Relaxed structures from a DFT study of a Ga vacancy near the interface of Al2O3 on GaN(0001)

They can include metastable forms and reference structures, such as a clean host or a free molecule. Learned potentials proposed many of the starting structures, and made any amorphous part.

A periodic cell (Al52Ga74H4N75O79, charge +1), relaxed in r2SCAN:
284
Lattice="11.4785 0 0 -0.4415 11.47 0 -0.3313 -0.3754 23.6772" pbc="T T T"
N 7.857 5.501 0.043
N 0.789 10.094 0.044
N 8.736 2.463 0.111
N 2.521 4.01 0.09
N 10.949 4.792 0.124
N 6.535 0.179 0.228
N 0.331 1.692 0.197
N 4.745 6.267 0.163
N 6.958 8.557 0.152
N 3.899 9.371 0.194
N 1.678 7.067 0.255
N 10.043 7.836 0.297
N 9.15 10.892 0.293
Ga 5.155 1.49 0.669
Ga 2.154 2.199 0.697
Ga 7.351 3.742 0.67
Ga 4.308 4.475 0.748
Ga 2.538 10.632 0.744
Ga 8.294 0.741 0.843
Ga 10.468 3.018 0.763
Ga 1.217 5.248 0.799
Ga 9.571 6.007 0.798
Ga 6.55 6.753 0.766
Ga 3.479 7.575 0.808
Ga 0.339 8.365 0.832
Ga 5.667 9.835 0.816
Ga 10.962 11.342 0.798
Ga 8.678 9.085 0.879
N 5.181 1.454 2.664
N 2.108 2.214 2.672
N 10.496 2.987 2.72
N 7.391 3.739 2.677
N 4.302 4.498 2.714
N 1.22 5.272 2.746
N 6.525 6.794 2.73
N 2.533 10.633 2.722
N 8.28 0.707 2.774
N 9.606 6.022 2.751
N 3.433 7.569 2.751
N 0.349 8.342 2.777
N 8.716 9.1 2.805
N 5.646 9.868 2.756
N 10.951 11.385 2.753
Ga 3.429 0.954 3.329
Ga 0.349 1.72 3.343
Ga 5.636 3.227 3.329
Ga 4.759 6.279 3.349
Ga 3.871 9.362 3.349
Ga 6.501 0.198 3.359
Ga 8.722 2.498 3.364
Ga 2.545 3.988 3.354
Ga 10.934 4.763 3.385
Ga 7.836 5.508 3.356
Ga 1.671 7.05 3.383
Ga 10.047 7.808 3.37
Ga 6.947 8.575 3.392
Ga 0.79 10.119 3.404
Ga 9.164 10.895 3.374
N 6.51 0.196 5.316
N 3.421 0.961 5.3
N 0.344 1.728 5.311
N 8.738 2.485 5.329
N 5.638 3.239 5.297
N 2.536 3.993 5.318
N 10.932 4.771 5.347
N 7.846 5.529 5.314
N 4.752 6.298 5.305
N 1.661 7.048 5.339
N 10.043 7.815 5.324
N 6.958 8.596 5.338
N 3.872 9.363 5.307
N 9.166 10.897 5.329
N 0.776 10.112 5.394
Ga 11.354 -0.034 5.921
Ga 5.187 1.466 5.945
Ga 7.402 3.753 5.946
Ga 4.307 4.513 5.926
Ga 6.521 6.802 5.94
Ga 3.433 7.575 5.94
Ga 8.735 9.103 5.947
Ga 5.637 9.881 5.946
Ga 2.583 10.651 5.915
Ga 8.277 0.701 5.951
Ga 2.101 2.222 5.975
Ga 10.5 2.991 5.981
Ga 1.222 5.264 5.985
Ga 9.599 6.044 5.975
Ga 0.314 8.28 5.955
N -0.096 -0.044 7.92
N 8.292 0.69 7.913
N 5.17 1.462 7.901
N 2.092 2.215 7.949
N 7.413 3.754 7.899
N 4.301 4.525 7.873
N 1.212 5.272 7.947
N 9.602 6.065 7.94
N 6.536 6.821 7.884
N 3.428 7.594 7.88
N 8.745 9.125 7.889
N 5.625 9.899 7.899
N 2.556 10.648 7.913
N 10.519 2.982 7.955
N 0.3 8.299 7.963
Ga 0.774 10.104 8.143
Ga 6.511 0.214 8.544
Ga 8.734 2.474 8.537
Ga 5.63 3.256 8.494
Ga 4.763 6.314 8.492
Ga 6.967 8.622 8.489
Ga 3.876 9.357 8.534
Ga 3.421 0.962 8.586
Ga 0.348 1.708 8.636
Ga 2.561 4.005 8.568
Ga 10.909 4.792 8.579
Ga 7.837 5.542 8.553
Ga 1.691 7.056 8.598
Ga 9.181 10.893 8.551
Ga 9.989 7.831 8.695
N 5.634 3.271 10.417
N 4.814 6.327 10.411
N 7.03 8.654 10.416
N 6.503 0.248 10.501
N 3.395 0.942 10.55
N 8.751 2.45 10.478
N 2.589 3.982 10.531
N 7.822 5.528 10.517
N 1.801 6.998 10.495
N 3.9 9.372 10.481
N 9.261 10.832 10.499
N 10.884 4.809 10.562
N 0.344 1.663 10.653
N 0.925 9.76 10.833
N 0.457 8.743 10.995
Ga 8.907 8.955 10.957
Ga 7.388 3.714 11.054
Ga 4.376 4.575 11.076
Ga 1.24 5.302 11.054
Ga 6.527 6.872 11.073
Ga 3.49 7.569 11.107
Ga 5.719 9.901 11.063
Ga 8.283 0.658 11.161
Ga 5.186 1.554 11.167
Ga 10.462 2.997 11.154
Ga 2.135 2.25 11.266
Ga 9.511 5.97 11.324
Ga 2.832 10.685 11.315
Ga 11.19 0.025 11.477
H 8.448 0.567 12.687
O 6.645 7.404 12.821
O 9.196 8.902 12.799
O 4.842 1.932 12.927
O 7.323 3.366 12.871
O 4.779 4.773 12.917
O 1.097 5.037 12.867
O 3.921 7.498 12.895
O 5.365 9.984 12.866
O 1.829 2.461 13.099
O 10.38 3.014 13.073
O 9.04 6.101 13.131
O -0.174 10.787 13.056
O 2.621 10.874 13.13
O 0.25 7.859 13.522
Al 8.21 7.702 13.658
Al 5.605 3.309 13.755
Al 0.474 3.625 13.837
Al 5.341 8.35 13.813
Al 8.715 2.905 13.901
Al 4.04 6.058 13.938
Al 0.856 6.369 14.022
Al 10.673 9.188 14.037
Al 4.236 10.856 13.965
Al 1.607 -0.204 14.357
Al 2.804 2.472 14.611
O 8.639 1.319 14.729
O -0.311 5.183 14.846
O 2.469 6.139 14.805
O 6.99 8.631 14.839
O 5.515 0.479 15.028
O 4.13 3.615 15.015
Al 9.317 5.724 14.953
O 5.127 6.855 15.044
O 4.292 9.397 14.98
O 0.357 0.89 15.113
O 9.522 7.594 15.116
O 9.461 10.229 15.139
O 6.651 2.967 15.231
O 8.967 3.998 15.208
O 2.996 0.811 15.26
O 0.753 9.814 15.298
Al 10.117 0.492 15.374
O 1.337 3.201 15.421
Al 7.02 1.168 15.601
O 7.511 5.908 15.701
Al 7.993 9.631 15.93
Al 6.519 7.32 16.134
Al 7.451 4.2 16.326
Al 4.487 0.847 16.523
Al 2.413 6.473 16.541
O 7.292 11.099 16.545
Al -0.173 5.01 16.642
Al 0.587 1.964 16.653
Al 4.059 9.139 16.668
Al 4.352 3.971 16.753
O 2.556 8.215 16.836
O 10.302 1.368 16.88
O 0.752 6.409 16.939
Al 0.989 9.175 16.899
O 9.727 5.809 16.971
Al 9.601 7.594 17.031
O 7.958 8.289 17.103
O 6.148 1.42 17.216
O 3.815 2.376 17.297
O 5.924 4.502 17.403
O 5.314 8.032 17.351
O 10.776 8.882 17.413
O -0.091 3.502 17.536
O 3.25 5.218 17.451
O 3.958 10.745 17.453
O 8.501 3.799 17.797
Al 9.574 2.447 18.049
Al 7.161 0.353 18.081
O 1.496 1.377 18.105
O 1.561 9.866 18.497
Al 9.056 5.346 18.706
O 8.485 1.186 18.787
Al 3.302 2.327 18.988
O 9.694 7.221 19
Al 5.066 7.67 19.071
Al 10.267 9.292 19.103
Al 1.521 -0.015 19.219
Al 5.889 4.636 19.228
O 5.9 10.777 19.238
O 2.116 3.671 19.349
O -0.636 11.007 19.312
Al 0.296 3.456 19.416
Al 2.921 5.316 19.388
O 3.74 8.808 19.425
O 8.677 10.112 19.353
Al 4.082 10.65 19.358
O 10.563 2.175 19.539
O 10.7 4.951 19.471
O 4.645 6.01 19.458
O 1.674 6.642 19.476
O 3.389 0.608 19.604
Al 9.855 0.484 19.691
O 4.797 3.271 19.689
O 7.535 5.209 19.718
Al 1.936 8.445 19.659
Al -0.196 6.663 19.815
O 6.494 8.084 19.943
Al 7.109 9.676 19.864
O 0.106 8.501 20.078
O 1.569 -0.27 21.147
O 0.53 3.618 21.329
O 3.035 5.129 21.312
O 3.971 10.624 21.326
O 9.316 0.621 21.425
O 6.722 2.078 21.355
O 5.805 4.768 21.536
O 2.029 8.658 21.48
O 3.394 2.285 21.562
Al 5.233 2.937 21.563
O 8.956 3.856 21.587
O 10.784 6.322 21.563
O 7.235 9.756 21.636
Al 3.159 0.458 21.678
Al 7.601 5.132 21.653
O 8.019 6.922 21.735
O 4.822 7.648 21.753
O 10.024 9.264 21.753
Al 0.464 9.598 21.764
Al 8.343 2.129 21.894
Al 2.227 3.641 21.88
Al 10.601 4.523 21.915
Al 6.626 8.068 21.887
Al 4.473 5.898 21.971
Al 3.657 9.008 22.013
Al 9.628 7.527 22.145
Al 8.756 10.473 22.149
H 6.238 -0.221 22.883
H -0.024 1.292 22.852
H 1.338 6.719 22.912
N 3.088 0.514 23.658
N 5.255 2.87 23.655

A periodic cell (Al52Ga74H4N75O79, charge -3), relaxed in r2SCAN:
284
Lattice="11.4785 0 0 -0.4415 11.47 0 -0.3313 -0.3754 23.6772" pbc="T T T"
N 0.804 10.091 0.019
N 8.746 2.454 0.099
N 2.535 4.008 0.087
N 10.961 4.773 0.129
N 7.859 5.482 0.051
N 10.041 7.845 0.125
N 6.545 0.178 0.229
N 0.343 1.694 0.181
N 4.753 6.267 0.172
N 1.699 7.064 0.246
N 6.966 8.56 0.153
N 3.929 9.375 0.202
N 9.17 10.897 0.254
Ga 5.16 1.485 0.677
Ga 2.163 2.198 0.702
Ga 7.361 3.73 0.681
Ga 9.59 6.042 0.74
Ga 2.549 10.625 0.735
Ga 8.312 0.728 0.833
Ga 10.476 3.012 0.766
Ga 4.32 4.471 0.751
Ga 1.228 5.249 0.794
Ga 6.562 6.755 0.767
Ga 3.487 7.583 0.81
Ga 0.312 8.346 0.761
Ga 8.717 9.068 0.818
Ga 5.688 9.834 0.834
Ga 10.977 11.339 0.774
N 5.181 1.457 2.663
N 2.11 2.216 2.668
N 10.498 2.986 2.714
N 7.394 3.74 2.675
N 4.307 4.503 2.708
N 1.226 5.276 2.732
N 9.612 6.042 2.706
N 6.53 6.801 2.724
N 3.437 7.578 2.743
N 0.342 8.341 2.714
N 2.537 10.636 2.696
N 10.952 11.392 2.718
N 8.287 0.704 2.76
N 8.729 9.102 2.759
N 5.652 9.873 2.763
Ga 3.426 0.948 3.342
Ga 5.636 3.232 3.338
Ga 7.849 5.518 3.345
Ga 6.506 0.204 3.363
Ga 0.35 1.712 3.353
Ga 8.724 2.496 3.365
Ga 2.546 3.993 3.358
Ga 10.932 4.775 3.366
Ga 4.76 6.289 3.353
Ga 1.664 7.065 3.37
Ga 10.057 7.82 3.371
Ga 6.967 8.586 3.389
Ga 3.867 9.372 3.363
Ga 0.788 10.117 3.376
Ga 9.177 10.891 3.377
N 6.503 0.212 5.303
N 3.413 0.958 5.294
N 0.337 1.72 5.303
N 8.726 2.496 5.312
N 5.631 3.249 5.291
N 2.534 4.006 5.305
N 10.926 4.781 5.313
N 7.847 5.543 5.296
N 4.75 6.309 5.295
N 1.656 7.066 5.307
N 10.053 7.834 5.313
N 6.958 8.615 5.329
N 3.853 9.381 5.302
N 0.77 10.124 5.312
N 9.169 10.904 5.322
Ga 4.303 4.528 5.939
Ga 6.519 6.819 5.939
Ga 3.421 7.59 5.947
Ga 5.616 9.898 5.949
Ga 11.381 -0.065 5.978
Ga 8.272 0.709 5.953
Ga 5.171 1.474 5.956
Ga 2.095 2.228 5.976
Ga 10.496 2.998 5.966
Ga 7.394 3.768 5.952
Ga 1.213 5.287 5.976
Ga 9.606 6.06 5.977
Ga 0.339 8.339 5.984
Ga 8.739 9.112 5.976
Ga 2.525 10.647 5.973
N -0.097 -0.061 7.916
N 8.254 0.72 7.894
N 5.149 1.488 7.895
N 2.084 2.234 7.924
N 10.491 2.999 7.914
N 7.388 3.782 7.892
N 4.298 4.547 7.874
N 1.2 5.279 7.914
N 9.6 6.075 7.919
N 6.522 6.847 7.868
N 3.425 7.606 7.868
N 0.349 8.33 7.904
N 8.745 9.124 7.914
N 5.597 9.93 7.883
N 2.503 10.654 7.904
Ga 8.715 2.501 8.535
Ga 5.612 3.27 8.526
Ga 4.75 6.344 8.513
Ga 6.936 8.654 8.485
Ga 3.827 9.386 8.545
Ga 9.164 10.93 8.54
Ga 6.479 0.239 8.567
Ga 3.395 0.945 8.589
Ga 0.323 1.713 8.59
Ga 2.545 4.026 8.562
Ga 10.906 4.797 8.579
Ga 7.829 5.578 8.556
Ga 1.674 7.075 8.625
Ga 10.101 7.848 8.645
Ga 0.758 10.081 8.645
N 4.807 6.358 10.424
N 6.864 8.726 10.4
N 6.441 0.303 10.518
N 3.371 0.927 10.535
N 8.713 2.519 10.464
N 5.614 3.284 10.455
N 2.588 3.99 10.51
N 10.871 4.807 10.541
N 7.804 5.584 10.497
N 1.791 6.964 10.483
N 3.791 9.408 10.472
N 0.697 10.074 10.544
N 9.147 10.975 10.469
N 0.303 1.74 10.567
N 10.026 7.887 10.556
Ga 8.625 9.177 10.962
Ga 2.103 2.236 11.149
Ga 10.445 3.017 11.136
Ga 7.379 3.786 11.064
Ga 4.353 4.609 11.071
Ga 1.217 5.306 11.055
Ga 6.509 6.92 11.101
Ga 3.425 7.606 11.096
Ga 5.531 9.977 11.083
Ga -0.094 -0.077 11.17
Ga 8.241 0.739 11.162
Ga 5.083 1.56 11.194
Ga 9.557 6.128 11.207
Ga 2.417 10.587 11.207
Al -0.427 8.827 12.119
H 8.306 0.718 12.699
O 9.192 8.991 12.712
O 6.685 7.508 12.839
O 7.327 3.364 12.886
O 4.81 4.817 12.917
O 1.105 4.901 12.879
O 3.958 7.542 12.877
O 5.275 10.066 12.899
O -0.22 10.565 12.875
O 4.686 2.029 12.991
O 1.857 2.353 12.989
O 9.005 6.115 13.014
O 10.393 2.958 13.082
O 0.377 7.652 13.085
O 2.492 10.805 13.089
Al 8.303 7.818 13.639
Al 0.57 3.429 13.765
Al 5.636 3.354 13.772
Al 5.344 8.447 13.812
Al 8.729 2.828 13.918
Al 4.066 6.115 13.909
Al 0.855 6.288 13.957
Al 4.053 10.923 14.031
Al 0.971 10.889 14.222
Al 3.018 2.312 14.362
Al 9.285 5.669 14.72
O 8.688 1.264 14.806
O 2.479 6.158 14.768
O -0.343 5.258 14.894
O 6.984 8.674 14.881
O 5.618 0.444 15.002
O 4.184 3.597 15.001
O 9.473 7.439 15.021
O 4.252 9.411 15.001
O 0.418 0.703 15.053
O 5.131 6.872 15.056
O 3.24 0.743 15.18
O 6.719 2.956 15.229
O 9.007 3.986 15.199
O 1.448 3.043 15.311
Al 10.181 0.377 15.418
O 1.137 9.729 15.484
Al 7.055 1.15 15.629
O 9.409 10.189 15.581
O 7.524 5.865 15.708
Al 6.552 7.304 16.103
Al 7.87 9.683 16.063
Al 7.498 4.196 16.339
Al 4.545 0.84 16.489
Al 2.469 6.439 16.515
Al 0.704 1.918 16.551
Al 4.37 3.925 16.726
Al -0.256 5.144 16.692
Al 9.626 7.742 16.729
Al 4.072 9.145 16.68
O 7.115 11.093 16.669
O 10.423 1.442 16.815
O 0.812 6.455 16.921
O 2.682 8.111 17.03
Al 1.05 9.03 17.005
O 7.978 8.249 17.13
O 6.145 1.516 17.235
O 3.818 2.351 17.287
O 9.771 6.044 17.285
O 5.375 8.059 17.35
O 5.943 4.464 17.402
O 3.276 5.171 17.446
O -0.028 3.588 17.513
O 4.023 10.753 17.489
O 10.832 8.703 17.597
O 8.589 3.863 17.803
Al 9.674 2.497 17.984
Al 7.122 0.458 18.148
O 1.54 1.365 18.099
O 1.641 9.839 18.559
O 8.546 1.237 18.719
Al 9.071 5.411 18.825
Al 3.272 2.294 18.942
Al 5.112 7.672 19.047
Al 1.53 -0.048 19.208
Al 5.894 4.614 19.203
Al 10.241 9.187 19.256
O 5.911 10.874 19.334
O -0.618 10.956 19.315
Al 0.327 3.474 19.386
O 2.14 3.662 19.361
Al 2.969 5.292 19.369
O 4.681 6.011 19.444
O 8.672 10.144 19.359
Al 4.099 10.663 19.366
O 10.625 2.171 19.495
O 1.734 6.622 19.516
O 3.823 8.818 19.495
Al 9.885 0.481 19.632
O 3.404 0.611 19.631
O 10.735 4.971 19.555
O 4.791 3.269 19.688
O 9.665 7.315 19.709
Al 2.028 8.431 19.696
O 7.52 5.182 19.75
O 6.517 8.112 19.945
Al 7.106 9.716 19.873
Al -0.091 6.657 19.955
O 0.236 8.508 20.157
O 1.592 -0.269 21.153
O 6.742 2.104 21.339
O 0.559 3.563 21.335
O 3.062 5.114 21.312
O 9.326 0.642 21.381
O 4.005 10.648 21.36
O 2.108 8.653 21.521
O 3.422 2.282 21.589
Al 5.233 2.936 21.557
O 8.981 3.857 21.592
O 5.793 4.748 21.565
O 7.257 9.753 21.648
Al 3.175 0.461 21.678
Al 7.582 5.1 21.687
O -0.519 6.271 21.692
O 10.049 9.31 21.665
O 7.965 6.868 21.768
Al 9.633 7.493 21.843
O 4.854 7.635 21.768
Al 0.514 9.587 21.75
Al 8.363 2.133 21.883
Al 2.25 3.629 21.877
Al 10.648 4.498 21.92
Al 6.642 8.063 21.891
Al 4.483 5.894 21.986
Al 3.721 9.021 22.025
Al 8.787 10.489 22.111
H -0.003 1.309 22.836
H 6.238 -0.23 22.885
H 1.356 6.695 22.904
N 3.095 0.513 23.659
N 5.267 2.86 23.66

A periodic cell (Al52Ga74H4N75O79, charge +3), relaxed in r2SCAN:
284
Lattice="11.4785 0 0 -0.4415 11.47 0 -0.3313 -0.3754 23.6772" pbc="T T T"
N 7.859 5.503 0.049
N 8.738 2.466 0.109
N 2.527 4.011 0.082
N 10.948 4.794 0.129
N 0.794 10.094 0.052
N 6.538 0.182 0.225
N 0.334 1.695 0.19
N 4.75 6.267 0.162
N 6.963 8.559 0.158
N 3.905 9.373 0.191
N 1.681 7.071 0.259
N 10.045 7.838 0.311
N 9.152 10.894 0.301
Ga 5.16 1.492 0.659
Ga 2.158 2.202 0.683
Ga 7.352 3.742 0.661
Ga 4.312 4.475 0.739
Ga 2.546 10.635 0.732
Ga 8.294 0.746 0.835
Ga 10.47 3.016 0.752
Ga 1.223 5.246 0.781
Ga 9.572 6.008 0.796
Ga 6.551 6.755 0.758
Ga 3.487 7.577 0.794
Ga 0.342 8.366 0.833
Ga 5.671 9.84 0.807
Ga 10.966 11.347 0.786
Ga 8.68 9.088 0.88
N 5.187 1.458 2.662
N 2.11 2.217 2.664
N 10.496 2.985 2.715
N 7.394 3.74 2.676
N 4.307 4.501 2.712
N 1.228 5.268 2.732
N 6.528 6.798 2.729
N 3.445 7.572 2.742
N 2.542 10.637 2.716
N 10.953 11.393 2.749
N 8.279 0.714 2.773
N 9.61 6.025 2.765
N 0.354 8.343 2.795
N 8.719 9.102 2.82
N 5.651 9.873 2.755
Ga 6.502 0.203 3.348
Ga 3.435 0.962 3.309
Ga 0.355 1.727 3.328
Ga 5.639 3.23 3.317
Ga 2.552 3.987 3.338
Ga 7.829 5.507 3.334
Ga 4.765 6.279 3.337
Ga 1.691 7.039 3.347
Ga 3.876 9.364 3.331
Ga 9.166 10.909 3.35
Ga 8.724 2.503 3.354
Ga 10.947 4.756 3.356
Ga 10.048 7.811 3.358
Ga 6.941 8.576 3.375
Ga 0.799 10.136 3.373
N 6.51 0.201 5.317
N 3.426 0.974 5.287
N 0.348 1.732 5.307
N 8.739 2.494 5.333
N 5.641 3.245 5.296
N 2.541 3.995 5.311
N 10.948 4.758 5.33
N 7.835 5.528 5.307
N 4.766 6.3 5.304
N 1.692 7.029 5.307
N 6.949 8.599 5.339
N 3.876 9.363 5.299
N 9.163 10.916 5.32
N 10.048 7.82 5.373
N 0.787 10.138 5.381
Ga 0.385 8.296 5.836
Ga 11.349 -0.02 5.898
Ga 8.269 0.715 5.942
Ga 5.185 1.476 5.929
Ga 7.396 3.753 5.94
Ga 4.309 4.517 5.914
Ga 9.595 5.99 5.892
Ga 6.524 6.804 5.938
Ga 3.45 7.574 5.922
Ga 8.704 9.143 5.882
Ga 5.63 9.89 5.935
Ga 2.604 10.668 5.882
Ga 2.106 2.227 5.96
Ga 10.504 2.986 5.97
Ga 1.231 5.259 5.968
N -0.107 -0.045 7.919
N 8.289 0.692 7.917
N 5.164 1.474 7.891
N 2.089 2.22 7.942
N 7.413 3.771 7.909
N 4.298 4.537 7.869
N 1.207 5.271 7.942
N 9.608 6.031 7.914
N 6.552 6.833 7.902
N 3.438 7.593 7.871
N 0.381 8.311 7.871
N 8.743 9.144 7.905
N 5.627 9.901 7.901
N 2.569 10.661 7.889
N 10.517 2.981 7.958
Ga 10.062 7.831 8.083
Ga 0.792 10.133 8.058
Ga 6.496 0.227 8.527
Ga 8.729 2.482 8.525
Ga 5.62 3.265 8.481
Ga 4.767 6.316 8.491
Ga 6.957 8.631 8.49
Ga 3.865 9.359 8.514
Ga 3.418 0.971 8.575
Ga 0.354 1.71 8.624
Ga 2.563 4.007 8.562
Ga 10.922 4.776 8.583
Ga 7.84 5.551 8.563
Ga 1.718 7.038 8.582
Ga 9.181 10.919 8.562
N 5.607 3.283 10.407
N 4.809 6.342 10.414
N 6.973 8.69 10.435
N 6.459 0.269 10.483
N 3.359 0.935 10.541
N 8.733 2.486 10.475
N 2.576 3.995 10.528
N 7.848 5.569 10.544
N 1.773 7.011 10.488
N 3.833 9.378 10.465
N 9.228 10.924 10.529
N 0.344 1.645 10.646
N 10.875 4.786 10.58
N 0.336 8.683 10.789
N 0.825 9.698 10.847
Ga 7.343 3.719 11.045
Ga 4.358 4.588 11.084
Ga 1.235 5.309 11.077
Ga 6.508 6.875 11.108
Ga 3.466 7.576 11.117
Ga 5.595 9.947 11.053
Ga 8.201 0.761 11.173
Ga 5.137 1.564 11.16
Ga 10.469 2.944 11.166
Ga 2.128 2.26 11.268
Ga 8.493 9.382 11.28
Ga 2.756 10.679 11.314
Ga 11.213 0.03 11.506
Ga 9.467 5.641 11.536
H 8.324 0.517 12.688
O 6.662 7.413 12.836
O 9.185 8.805 12.809
O 4.812 1.936 12.919
O 7.316 3.373 12.856
O 4.781 4.777 12.917
O 1.075 5.027 12.877
O 3.935 7.507 12.89
O 5.352 9.998 12.868
O 1.816 2.447 13.091
O 10.352 3.03 13.074
O -0.183 10.748 13.059
O 2.594 10.844 13.124
O 9.015 6.023 13.234
O 0.226 7.812 13.488
Al 8.197 7.634 13.744
Al 5.592 3.301 13.766
Al 5.34 8.367 13.837
Al 8.673 2.907 13.944
Al 0.47 3.611 13.861
Al 4.051 6.067 13.939
Al 4.206 10.873 13.983
Al 0.856 6.351 14.053
Al 10.708 9.131 14.126
Al 1.162 11.227 14.374
Al 2.815 2.435 14.597
O 8.647 1.289 14.703
O 2.484 6.133 14.798
O -0.293 5.149 14.877
O 6.997 8.625 14.856
O 5.528 0.486 15.021
O 4.144 3.581 15.013
O 5.137 6.861 15.045
O 4.296 9.408 14.989
O 0.369 0.85 15.129
Al 9.343 5.695 15.057
O 9.546 7.591 15.133
O 9.458 10.214 15.133
O 3.023 0.762 15.231
O 6.692 2.955 15.201
O 8.978 3.973 15.254
O 0.731 9.75 15.289
Al 10.122 0.481 15.383
O 1.358 3.162 15.414
Al 7.038 1.149 15.601
O 7.523 5.909 15.713
Al 8 9.625 15.954
Al 6.517 7.315 16.165
Al 7.444 4.187 16.347
Al 4.509 0.845 16.532
Al 2.439 6.489 16.535
O 7.305 11.099 16.554
Al 0.596 1.963 16.665
Al -0.131 5.031 16.681
Al 4.074 9.152 16.684
Al 4.336 3.96 16.756
O 2.581 8.223 16.831
O 10.3 1.405 16.861
O 0.757 6.48 16.878
Al 0.988 9.129 16.912
O 9.749 5.806 16.978
Al 9.603 7.593 17.085
O 7.957 8.277 17.115
O 6.168 1.431 17.207
O 3.813 2.36 17.295
O 5.916 4.493 17.392
O 3.232 5.208 17.443
O 5.317 8.032 17.361
O 10.764 8.896 17.427
O -0.043 3.518 17.546
O 3.976 10.753 17.463
O 8.501 3.808 17.815
Al 7.166 0.36 18.091
O 1.504 1.368 18.105
Al 9.568 2.45 18.057
O 1.558 9.852 18.493
Al 9.057 5.341 18.731
O 8.493 1.187 18.79
Al 3.307 2.32 18.993
O 9.693 7.207 19.004
Al 5.07 7.672 19.086
Al 10.28 9.318 19.12
Al 1.533 -0.021 19.219
Al 5.887 4.634 19.227
O 5.909 10.782 19.245
O -0.627 11.021 19.319
Al 0.305 3.456 19.426
O 2.127 3.665 19.364
Al 2.92 5.316 19.393
O 4.643 6.007 19.447
O 3.743 8.811 19.432
O 8.685 10.117 19.362
Al 4.094 10.651 19.374
O 10.567 2.182 19.536
O 10.709 4.954 19.472
O 1.667 6.641 19.459
O 3.392 0.601 19.608
Al 9.863 0.493 19.703
O 4.803 3.265 19.681
O 7.528 5.215 19.721
Al 1.939 8.442 19.666
Al -0.196 6.666 19.833
O 6.503 8.087 19.947
Al 7.116 9.681 19.872
O 0.105 8.501 20.086
O 1.578 -0.279 21.15
O 0.53 3.618 21.334
O 3.034 5.138 21.311
O 3.98 10.624 21.331
O 9.324 0.626 21.433
O 6.724 2.073 21.354
O 5.804 4.765 21.536
O 2.032 8.648 21.485
O 3.402 2.284 21.56
Al 5.237 2.933 21.558
O 8.956 3.859 21.586
O 10.784 6.323 21.573
O 7.239 9.758 21.644
Al 3.164 0.457 21.675
Al 7.6 5.134 21.653
O 8.023 6.921 21.743
O 4.829 7.646 21.751
O 10.029 9.266 21.763
Al 0.47 9.595 21.77
Al 8.344 2.131 21.891
Al 2.233 3.641 21.867
Al 10.6 4.523 21.917
Al 6.631 8.069 21.888
Al 4.477 5.897 21.969
Al 3.663 9.005 22.008
Al 9.629 7.53 22.154
Al 8.76 10.476 22.153
H -0.022 1.296 22.845
H 6.242 -0.219 22.88
H 1.338 6.73 22.915
N 3.092 0.517 23.657
N 5.259 2.871 23.655
